Relaxed crystal structures

Ta5Nb3 (P4/mmm), relaxed in r2SCAN:
{"group": "P4/mmm", "cell": {"a": 3.302, "c": 13.238}, "sites": [["Ta", "1a", 0, 0, 0], ["Ta", "2g", 0, 0, 0.2492], ["Ta", "2h", 0.5, 0.5, 0.3758], ["Nb", "1b", 0, 0, 0.5], ["Nb", "2h", 0.5, 0.5, 0.1251]]}

Ce2Tc (I4/mmm), relaxed in r2SCAN:
{"group": "I4/mmm", "cell": {"a": 3.424, "c": 10.602}, "sites": [["Ce", "4e", 0, 0, 0.338], ["Tc", "2a", 0, 0, 0]]}

Ce2Tc (Pnma), relaxed in r2SCAN:
{"group": "Pnma", "cell": {"a": 7.486, "b": 5.52, "c": 7.286}, "sites": [["Ce", "4c", 0.0275, 0.25, 0.6728], ["Ce", "4c", 0.1318, 0.25, 0.1532], ["Tc", "4c", 0.2634, 0.25, 0.4424]]}

Pr2Tc (Pnma), no spin, relaxed in r2SCAN:
{"group": "Pnma", "cell": {"a": 7.546, "b": 4.971, "c": 8.54}, "sites": [["Pr", "4c", 0.0317, 0.25, 0.6641], ["Pr", "4c", 0.1409, 0.25, 0.0938], ["Tc", "4c", 0.2514, 0.25, 0.4089]]}
